Relaxed structures from a DFT study of the Si vacancy at the Si core of the Frank partial of vacancy type in SiC (P63mc)

They can include metastable forms and reference structures, such as a clean host or a free molecule. Learned potentials proposed many of the starting structures, and made any amorphous part.

The defect in the dipole's cell (C360Si359, charge -1, net moment 1 μB), relaxed in r2SCAN:
719
Lattice="15.9459 -19.0004 0.0069 16.0182 19.0004 0.1043 0 0 12.3107" pbc="T T T"
C 15.932 -9.076 0.032
Si 19.47 -8.44 0.046
C 14.195 -6.486 0.05
C 19.478 -6.553 0.065
Si 15.981 -5.931 0.065
Si 21.234 -5.873 0.068
C 16.03 -4.06 0.097
C 21.246 -4.013 0.084
C 10.711 -3.704 0.066
Si 17.794 -3.441 0.099
Si 12.55 -3.335 0.099
C 17.871 -1.567 0.133
Si 16.133 -0.937 0.147
Si 21.351 -0.932 0.136
C 28.249 -0.426 0.146
C 8.987 2.863 0.119
C 19.511 3.416 0.134
Si 21.271 3.971 0.122
Si 16.036 4.055 0.142
C 26.588 5.351 0.114
C 10.686 5.602 0.114
Si 7.112 5.744 0.066
C 21.282 5.84 0.096
C 16.011 5.927 0.116
Si 12.455 6.374 0.115
Si 17.771 6.568 0.108
C 7.124 7.652 0.064
C 12.466 8.251 0.095
C 17.768 8.459 0.088
Si 10.658 8.682 0.085
Si 15.991 9.075 0.089
C 10.662 10.563 0.064
C 12.692 -1.51 0.178
Si 10.981 -0.869 0.23
C 16.133 0.928 0.177
C 21.398 0.913 0.215
Si 14.396 1.549 0.197
Si 19.603 1.548 0.176
C 14.297 3.408 0.155
Si 10.732 3.744 0.151
C 11.045 0.918 0.289
Si 9.224 1.024 0.397
Si 6.353 0.231 1.228
C 25.388 0.443 1.309
C 8 -3.314 1.409
Si 4.458 -2.306 1.425
C 4.496 -0.358 1.353
Si 0.801 0.313 1.448
C 16.778 -16.758 1.482
C 18.612 -14.203 1.526
C 13.232 -14.027 1.517
Si 15.027 -13.49 1.524
Si 20.399 -13.521 1.55
C 15.04 -11.568 1.55
C 9.722 -11.064 1.538
Si 13.286 -10.814 1.545
C 7.943 -8.375 1.507
Si 11.514 -8.14 1.545
C 6.166 -5.67 1.48
Si 7.971 -5.219 1.466
C 2.634 -2.906 1.454
Si 24.249 -1.095 1.496
Si 27.299 0.49 1.467
C 6.346 2.285 1.483
Si 2.655 2.873 1.477
C 20.397 -11.59 1.574
Si 18.602 -11.001 1.563
C 18.595 -9.1 1.58
C 13.265 -8.922 1.561
C 23.925 -8.748 1.598
Si 16.827 -8.46 1.577
Si 22.118 -8.308 1.593
C 16.843 -6.569 1.6
C 22.119 -6.441 1.604
C 11.52 -6.258 1.559
Si 18.61 -5.941 1.607
Si 13.34 -5.83 1.591
Si 23.873 -5.718 1.6
C 18.646 -4.066 1.631
C 13.399 -3.981 1.633
C 23.855 -3.904 1.598
Si 15.183 -3.419 1.641
Si 20.396 -3.407 1.629
Si 9.818 -3.009 1.608
Si 25.506 -2.972 1.583
C 29.136 -2.98 1.593
C 30.943 -0.318 1.575
C 27.376 2.552 1.591
Si 29.19 3.025 1.596
Si 8.034 3.306 1.632
Si 23.879 3.82 1.599
C 8.025 5.216 1.618
C 23.928 5.667 1.606
C 18.643 5.927 1.646
Si 25.745 6.049 1.639
Si 9.774 6.096 1.644
Si 20.418 6.503 1.634
C 9.795 7.979 1.627
Si 7.98 8.373 1.604
C 15.121 8.419 1.631
C 20.418 8.388 1.619
Si 23.989 8.739 1.619
Si 13.327 8.94 1.629
Si 18.656 9.075 1.622
C 13.318 10.838 1.61
C 18.643 10.972 1.608
Si 11.51 11.304 1.599
Si 22.201 11.421 1.605
Si 16.859 11.629 1.606
C 11.497 13.22 1.585
C 16.847 13.547 1.59
Si 13.232 14.078 1.593
Si 18.64 14.172 1.582
Si 14.986 16.743 1.574
C 15.277 -1.554 1.684
C 20.481 -1.543 1.667
Si 13.551 -0.916 1.714
Si 18.732 -0.94 1.674
C 13.571 0.926 1.745
C 18.736 0.927 1.706
Si 16.983 1.561 1.704
C 11.68 3.32 1.701
C 16.904 3.436 1.68
C 22.101 3.358 1.679
Si 13.41 3.988 1.688
Si 18.652 4.05 1.671
C 13.37 5.838 1.657
Si 15.124 6.534 1.651
C 9.951 -1.178 1.798
Si 11.83 1.506 1.801
Si 22.229 1.511 1.843
C 8.766 -0.068 2.045
C 7.285 -0.558 2.612
Si 24.53 1.282 2.793
Si 7.182 -2.508 2.903
Si 3.568 0.302 2.93
C 14.044 -16.694 3.03
Si 15.87 -16.104 3.029
Si 8.847 -7.84 3.046
C 8.834 -5.942 3.022
Si 5.314 -4.945 3.012
C 5.349 -3.002 2.973
C 1.735 -0.329 2.975
C 3.583 2.236 3.008
Si 5.398 2.906 3.031
C 15.91 -14.174 3.059
Si 17.707 -13.56 3.07
Si 12.381 -13.292 3.06
C 17.714 -11.639 3.097
C 12.381 -11.374 3.079
Si 15.939 -10.971 3.093
Si 21.261 -10.888 3.122
Si 10.636 -10.554 3.076
C 15.934 -9.074 3.111
C 21.25 -9 3.127
C 10.602 -8.664 3.08
Si 14.177 -8.364 3.106
Si 19.472 -8.438 3.124
Si 24.8 -8.044 3.14
C 14.196 -6.485 3.128
C 19.481 -6.548 3.143
C 24.804 -6.176 3.138
Si 15.982 -5.931 3.143
Si 21.239 -5.867 3.144
Si 10.662 -5.567 3.098
Si 26.526 -5.264 3.133
C 10.711 -3.704 3.144
Si 23.002 -3.315 3.124
C 26.497 -3.333 3.127
Si 28.182 -2.343 3.11
C 23.173 -1.412 3.091
C 28.097 -0.273 3.086
Si 29.985 0.344 3.098
C 24.712 3.098 3.099
Si 26.559 3.332 3.139
C 5.378 4.87 3.082
Si 7.113 5.744 3.144
Si 23.07 6.339 3.148
C 7.124 7.652 3.142
C 10.664 10.56 3.142
C 21.304 10.85 3.145
C 15.977 10.973 3.149
Si 14.177 11.545 3.147
Si 19.538 11.586 3.143
C 14.156 13.476 3.134
C 19.532 13.505 3.125
Si 15.934 14.18 3.128
C 15.917 16.105 3.115
Si 17.734 16.746 3.098
C 16.031 -4.06 3.174
C 21.258 -3.998 3.158
Si 17.794 -3.439 3.175
Si 12.549 -3.334 3.176
C 17.87 -1.565 3.207
Si 16.133 -0.936 3.222
Si 21.371 -0.914 3.201
C 16.136 0.929 3.243
C 8.987 2.863 3.197
C 14.296 3.408 3.23
C 19.495 3.42 3.216
Si 10.732 3.744 3.228
Si 21.251 3.99 3.208
Si 16.034 4.054 3.215
C 26.599 5.263 3.16
C 10.686 5.602 3.191
C 16.01 5.927 3.191
C 21.273 5.853 3.178
Si 12.456 6.372 3.192
Si 17.77 6.569 3.182
C 12.467 8.248 3.172
C 23.072 8.214 3.154
C 17.768 8.459 3.164
Si 10.659 8.68 3.163
Si 21.319 8.96 3.156
Si 15.991 9.074 3.166
C 12.692 -1.509 3.254
Si 10.981 -0.869 3.307
C 21.3 0.918 3.331
Si 14.397 1.55 3.269
Si 19.559 1.55 3.266
C 11.045 0.919 3.365
Si 9.224 1.024 3.474
Si 6.354 0.231 4.306
C 4.499 -0.358 4.432
C 25.265 0.462 4.427
Si 7.971 -5.22 4.543
C 8.001 -3.314 4.487
C 2.636 -2.906 4.532
Si 4.46 -2.306 4.503
Si 0.792 0.316 4.523
C 16.779 -16.757 4.565
C 18.612 -14.203 4.605
C 13.228 -14.037 4.595
Si 15.026 -13.493 4.603
Si 20.4 -13.522 4.629
C 15.038 -11.571 4.626
C 9.726 -11.091 4.607
Si 18.603 -11.001 4.642
Si 13.282 -10.822 4.623
C 13.265 -8.927 4.638
C 7.945 -8.378 4.583
Si 11.515 -8.139 4.623
C 11.521 -6.258 4.637
C 6.167 -5.672 4.558
Si 24.233 -1.103 4.609
C 30.902 -0.313 4.645
Si 27.198 0.527 4.588
C 6.346 2.285 4.561
Si 2.657 2.873 4.558
Si 14.979 16.747 4.649
C 20.398 -11.591 4.653
C 18.596 -9.099 4.658
C 23.923 -8.753 4.677
Si 16.828 -8.46 4.656
Si 22.118 -8.309 4.671
C 16.843 -6.569 4.678
C 22.118 -6.44 4.681
Si 18.61 -5.94 4.685
Si 13.34 -5.829 4.669
Si 23.869 -5.712 4.673
C 18.647 -4.065 4.707
C 13.398 -3.98 4.711
C 23.846 -3.891 4.668
Si 15.182 -3.418 4.717
Si 20.399 -3.407 4.703
Si 9.819 -3.008 4.686
Si 25.503 -2.975 4.67
C 29.118 -2.944 4.66
C 20.491 -1.545 4.731
Si 18.731 -0.939 4.746
C 27.364 2.522 4.675
Si 29.187 3.019 4.679
Si 8.034 3.306 4.711
Si 23.88 3.797 4.656
Si 18.636 4.056 4.747
C 8.025 5.216 4.696
C 23.929 5.649 4.673
C 13.371 5.838 4.735
C 18.637 5.931 4.724
Si 25.753 6.006 4.699
Si 9.774 6.095 4.723
Si 15.125 6.533 4.728
Si 20.409 6.515 4.71
C 9.796 7.978 4.705
Si 7.98 8.371 4.683
C 15.123 8.417 4.709
C 20.413 8.395 4.696
Si 23.992 8.733 4.692
Si 13.328 8.937 4.707
Si 18.653 9.077 4.7
C 13.319 10.832 4.687
C 18.642 10.973 4.685
Si 11.512 11.297 4.68
Si 22.202 11.419 4.682
Si 16.859 11.628 4.684
C 11.499 13.212 4.668
C 16.848 13.547 4.668
Si 13.226 14.082 4.666
Si 18.642 14.171 4.66
C 15.275 -1.553 4.759
Si 13.55 -0.914 4.79
C 13.572 0.927 4.819
C 18.694 0.926 4.788
Si 16.959 1.561 4.783
C 11.68 3.32 4.778
C 16.892 3.437 4.757
C 22.09 3.362 4.75
Si 13.41 3.988 4.765
C 9.953 -1.178 4.876
Si 11.831 1.506 4.877
Si 22.17 1.515 4.924
C 8.768 -0.068 5.123
C 7.286 -0.558 5.69
Si 24.473 1.269 5.929
Si 7.182 -2.508 5.981
C 1.727 -0.33 6.046
Si 3.565 0.302 6.005
C 14.03 -16.699 6.114
Si 15.861 -16.108 6.112
C 15.905 -14.178 6.138
Si 17.703 -13.562 6.148
Si 12.375 -13.303 6.141
Si 10.634 -10.562 6.147
Si 8.847 -7.843 6.122
C 8.834 -5.944 6.1
Si 5.314 -4.946 6.09
C 5.35 -3.003 6.051
C 3.581 2.234 6.088
Si 5.397 2.906 6.11
C 17.712 -11.641 6.174
C 12.378 -11.383 6.157
Si 15.936 -10.975 6.171
Si 21.26 -10.889 6.2
C 15.933 -9.076 6.188
C 21.25 -9.001 6.205
C 10.6 -8.669 6.154
Si 14.176 -8.366 6.183
Si 19.471 -8.439 6.203
Si 24.799 -8.044 6.216
C 19.479 -6.55 6.221
C 14.195 -6.487 6.205
C 24.802 -6.177 6.21
Si 15.981 -5.932 6.22
Si 21.236 -5.87 6.222
Si 10.662 -5.567 6.175
Si 26.524 -5.267 6.215
C 21.251 -4.004 6.235
C 10.711 -3.703 6.222
Si 22.992 -3.321 6.205
C 26.491 -3.34 6.209
Si 28.166 -2.341 6.2
C 23.148 -1.421 6.177
C 28.041 -0.276 6.159
Si 29.956 0.342 6.189
C 24.69 3.091 6.179
Si 26.54 3.314 6.23
C 5.378 4.869 6.161
C 26.592 5.247 6.236
Si 7.112 5.744 6.223
C 21.267 5.865 6.247
Si 23.067 6.342 6.215
C 7.124 7.651 6.22
C 23.071 8.215 6.226
C 17.768 8.461 6.243
Si 10.659 8.68 6.242
Si 21.318 8.961 6.233
Si 15.991 9.074 6.244
C 10.664 10.56 6.222
C 21.303 10.85 6.223
C 15.976 10.973 6.226
Si 14.176 11.545 6.221
Si 19.538 11.586 6.221
C 14.155 13.476 6.203
C 19.532 13.504 6.202
Si 15.933 14.18 6.202
C 15.913 16.105 6.185
Si 17.731 16.746 6.172
C 16.029 -4.06 6.251
Si 17.792 -3.44 6.251
Si 12.55 -3.334 6.254
C 17.864 -1.567 6.278
C 12.693 -1.508 6.333
Si 16.128 -0.935 6.297
Si 21.35 -0.919 6.277
C 16.123 0.93 6.325
Si 14.389 1.55 6.349
Si 19.519 1.553 6.337
C 8.988 2.863 6.275
C 14.293 3.409 6.309
C 19.48 3.424 6.288
Si 10.733 3.744 6.306
Si 21.231 4.007 6.272
Si 16.031 4.056 6.296
C 10.687 5.602 6.269
C 16.009 5.928 6.271
Si 12.456 6.372 6.27
Si 17.769 6.57 6.262
C 12.467 8.248 6.25
Si 10.982 -0.869 6.385
C 11.047 0.919 6.443
C 21.244 0.913 6.396
Si 9.225 1.024 6.552
Si 6.353 0.231 7.383
C 4.496 -0.359 7.508
C 16.766 -16.762 7.646
C 6.167 -5.672 7.636
Si 7.971 -5.22 7.621
C 8.001 -3.315 7.564
C 2.634 -2.906 7.607
Si 4.458 -2.307 7.579
Si 0.784 0.311 7.596
C 25.232 0.448 7.586
C 6.346 2.284 7.639
Si 2.649 2.871 7.638
C 18.608 -14.205 7.684
C 13.218 -14.045 7.677
Si 15.016 -13.5 7.682
Si 20.397 -13.523 7.708
C 15.034 -11.575 7.704
C 20.396 -11.591 7.731
C 9.724 -11.084 7.68
Si 18.601 -11.003 7.72
Si 13.28 -10.825 7.701
C 18.595 -9.102 7.736
C 13.263 -8.929 7.714
Si 16.826 -8.462 7.734
C 7.944 -8.379 7.66
Si 22.117 -8.31 7.748
Si 11.514 -8.142 7.699
C 11.52 -6.26 7.714
Si 13.34 -5.83 7.746
Si 23.869 -5.719 7.748
C 23.843 -3.906 7.74
C 29.126 -2.977 7.724
Si 24.201 -1.119 7.708
C 30.908 -0.32 7.714
Si 23.853 3.831 7.714
C 23.919 5.671 7.741
C 16.847 13.547 7.743
Si 13.228 14.078 7.737
Si 18.64 14.171 7.737
Si 14.975 16.742 7.721
C 23.924 -8.749 7.756
C 16.841 -6.572 7.756
C 22.116 -6.443 7.758
Si 18.607 -5.943 7.763
C 18.639 -4.07 7.784
C 13.399 -3.98 7.788
Si 15.183 -3.418 7.796
Si 20.388 -3.415 7.778
Si 9.818 -3.009 7.764
Si 25.494 -2.976 7.75
C 15.278 -1.553 7.839
C 20.459 -1.555 7.795
Si 18.713 -0.939 7.819
Si 27.184 0.499 7.753
C 27.343 2.512 7.775
Si 29.163 3.006 7.771
Si 8.035 3.305 7.788
C 16.892 3.438 7.838
C 22.061 3.391 7.804
Si 13.41 3.988 7.845
Si 18.638 4.057 7.828
C 8.026 5.216 7.774
C 13.371 5.838 7.814
C 18.639 5.931 7.804
Si 25.746 6.018 7.77
Si 9.774 6.095 7.8
Si 15.125 6.534 7.808
Si 20.413 6.511 7.792
C 9.795 7.978 7.783
Si 7.98 8.373 7.761
C 15.122 8.419 7.787
C 20.416 8.393 7.777
Si 23.991 8.732 7.768
Si 13.327 8.94 7.785
Si 18.654 9.076 7.779
C 13.318 10.836 7.764
C 18.643 10.973 7.763
Si 11.509 11.302 7.761
Si 22.202 11.419 7.76
Si 16.859 11.629 7.761
C 11.495 13.217 7.751
Si 13.551 -0.914 7.87
C 13.572 0.927 7.902
C 18.678 0.927 7.869
Si 22.104 1.543 7.938
Si 16.949 1.562 7.865
C 11.68 3.32 7.857
C 9.953 -1.178 7.954
Si 11.831 1.506 7.957
C 8.767 -0.068 8.2
C 7.285 -0.558 8.767
Si 24.287 1.358 8.91
C 5.349 -3.003 9.128
Si 7.181 -2.508 9.058
C 28.167 -0.424 9.099
C 1.725 -0.332 9.121
Si 3.562 0.3 9.081
Si 15.834 -16.12 9.196
C 15.895 -14.187 9.216
Si 17.696 -13.568 9.226
Si 12.363 -13.305 9.22
C 12.377 -11.38 9.236
Si 15.933 -10.979 9.249
Si 10.633 -10.561 9.223
C 10.6 -8.668 9.231
Si 8.847 -7.843 9.2
C 8.834 -5.944 9.178
Si 5.313 -4.946 9.167
C 23.075 -1.483 9.22
C 3.58 2.233 9.164
Si 5.396 2.905 9.187
C 24.659 3.134 9.222
C 5.377 4.869 9.238
Si 17.729 16.745 9.249
C 17.709 -11.645 9.252
Si 21.26 -10.888 9.278
C 15.931 -9.079 9.266
C 21.251 -8.998 9.284
Si 14.176 -8.365 9.258
Si 19.47 -8.441 9.281
Si 24.799 -8.037 9.297
C 19.477 -6.554 9.299
C 14.195 -6.486 9.282
C 24.801 -6.166 9.291
Si 15.981 -5.932 9.297
Si 21.231 -5.875 9.3
Si 10.662 -5.568 9.252
Si 26.52 -5.246 9.298
C 16.029 -4.06 9.329
C 21.239 -4.015 9.312
C 10.711 -3.704 9.299
Si 17.793 -3.441 9.331
Si 12.55 -3.334 9.332
Si 22.976 -3.343 9.271
C 26.486 -3.312 9.292
Si 28.186 -2.328 9.262
Si 21.314 -0.932 9.329
Si 29.923 0.305 9.27
C 30.011 2.277 9.306
Si 26.497 3.34 9.311
C 26.576 5.275 9.304
C 10.687 5.602 9.347
Si 7.112 5.744 9.3
C 21.274 5.853 9.336
Si 23.071 6.34 9.299
Si 12.456 6.373 9.348
Si 17.771 6.569 9.342
C 7.124 7.652 9.298
C 23.073 8.214 9.307
C 12.466 8.25 9.328
C 17.768 8.46 9.322
Si 10.658 8.682 9.319
Si 21.32 8.96 9.313
Si 15.991 9.075 9.322
C 10.662 10.562 9.3
C 21.304 10.849 9.301
C 15.976 10.974 9.304
Si 14.176 11.549 9.3
Si 19.538 11.586 9.299
C 14.154 13.479 9.282
C 19.531 13.505 9.28
Si 15.932 14.181 9.279
C 15.914 16.103 9.261
C 17.869 -1.566 9.363
C 12.693 -1.509 9.411
Si 16.131 -0.936 9.38
C 16.129 0.93 9.413
C 21.238 0.906 9.445
Si 14.393 1.55 9.432
Si 19.521 1.55 9.412
C 8.988 2.863 9.353
C 14.295 3.409 9.389
C 19.49 3.421 9.37
Si 10.733 3.744 9.384
Si 21.249 3.992 9.356
Si 16.033 4.055 9.376
C 16.01 5.927 9.35
Si 10.982 -0.869 9.463
C 11.046 0.919 9.522
Si 9.224 1.024 9.63
Si 6.352 0.231 10.46
C 8 -3.314 10.642
C 4.495 -0.359 10.585
C 16.771 -16.765 10.718
C 7.943 -8.377 10.739
C 6.166 -5.671 10.713
Si 7.97 -5.22 10.698
C 2.633 -2.906 10.685
Si 4.457 -2.307 10.657
Si 0.785 0.308 10.672
C 24.028 0.769 10.687
C 6.346 2.284 10.716
Si 2.65 2.869 10.711
C 18.609 -14.206 10.759
C 13.201 -14.056 10.755
Si 15.004 -13.51 10.758
Si 20.397 -13.523 10.784
C 15.031 -11.579 10.782
C 20.396 -11.592 10.808
C 9.723 -11.075 10.761
Si 18.6 -11.004 10.797
Si 13.282 -10.817 10.775
C 18.594 -9.102 10.813
C 13.264 -8.924 10.79
C 23.924 -8.748 10.832
Si 16.826 -8.462 10.81
Si 22.121 -8.302 10.826
Si 11.513 -8.141 10.776
C 16.841 -6.571 10.833
C 22.125 -6.429 10.836
C 11.52 -6.259 10.791
Si 18.608 -5.942 10.84
Si 13.339 -5.83 10.823
Si 23.88 -5.685 10.828
C 23.86 -3.851 10.823
Si 9.818 -3.009 10.841
C 29.131 -2.963 10.809
Si 25.504 -2.861 10.821
Si 23.982 -1.065 10.788
C 30.918 -0.33 10.791
Si 23.883 3.814 10.809
C 23.926 5.661 10.833
Si 7.979 8.373 10.838
Si 23.991 8.735 10.848
C 13.319 10.837 10.842
C 18.643 10.973 10.841
Si 11.511 11.305 10.835
Si 22.201 11.42 10.838
Si 16.859 11.629 10.839
C 11.5 13.218 10.822
C 16.846 13.548 10.822
Si 13.229 14.088 10.819
Si 18.64 14.172 10.815
Si 14.98 16.74 10.8
C 18.643 -4.068 10.864
C 13.399 -3.981 10.866
Si 15.183 -3.419 10.874
Si 20.395 -3.413 10.862
C 15.277 -1.554 10.918
C 20.48 -1.548 10.893
Si 13.551 -0.915 10.948
Si 18.727 -0.942 10.907
Si 22.202 1.463 10.938
C 27.199 2.687 10.902
Si 29.083 2.953 10.857
Si 8.034 3.305 10.865
C 11.68 3.32 10.935
C 22.116 3.322 10.886
C 16.901 3.436 10.918
Si 13.411 3.989 10.923
Si 18.647 4.053 10.908
C 8.025 5.216 10.851
C 13.371 5.839 10.891
C 18.642 5.928 10.884
Si 25.748 6.032 10.853
Si 9.774 6.096 10.878
Si 15.124 6.535 10.885
Si 20.417 6.508 10.873
C 9.795 7.979 10.86
C 15.122 8.419 10.865
C 20.418 8.391 10.856
Si 13.327 8.941 10.863
Si 18.655 9.076 10.857
C 9.952 -1.178 11.032
C 13.571 0.926 10.981
C 18.711 0.924 10.96
Si 11.831 1.506 11.036
Si 16.969 1.56 10.951
C 8.767 -0.068 11.278
C 7.284 -0.558 11.844
Si 25.104 1.421 12.024
Si 7.181 -2.508 12.136
Si 5.313 -4.945 12.245
C 5.348 -3.002 12.206
C 1.728 -0.33 12.201
Si 3.564 0.301 12.159
C 3.582 2.234 12.24
Si 15.848 -16.116 12.258
C 15.901 -14.182 12.291
Si 17.699 -13.565 12.301
Si 12.382 -13.274 12.297
C 17.711 -11.642 12.329
C 12.387 -11.361 12.313
Si 15.935 -10.975 12.323
Si 10.634 -10.556 12.305
C 10.6 -8.665 12.31
Si 14.176 -8.364 12.336
Si 8.846 -7.841 12.278
C 8.834 -5.943 12.255
Si 10.662 -5.567 12.33
C 26.497 -3.305 12.349
Si 29.97 0.299 12.335
Si 5.397 2.905 12.263
C 5.378 4.869 12.315
C 15.916 16.104 12.343
Si 17.731 16.746 12.328
Si 21.261 -10.887 12.354
C 21.251 -8.997 12.359
Si 24.799 -8.036 12.369
C 24.803 -6.164 12.365
Si 26.524 -5.242 12.358
Si 22.987 -3.344 12.378
Si 28.21 -2.323 12.358
C 23.098 -1.487 12.379
C 30.037 2.279 12.368
C 24.695 3.157 12.366
Si 26.552 3.472 12.409
Si 23.075 6.34 12.382
C 23.075 8.214 12.387
Si 21.321 8.96 12.39
C 21.304 10.85 12.379
C 15.976 10.974 12.382
Si 14.177 11.549 12.378
Si 19.538 11.586 12.377
C 14.155 13.48 12.362
C 19.531 13.505 12.358
Si 15.933 14.181 12.359
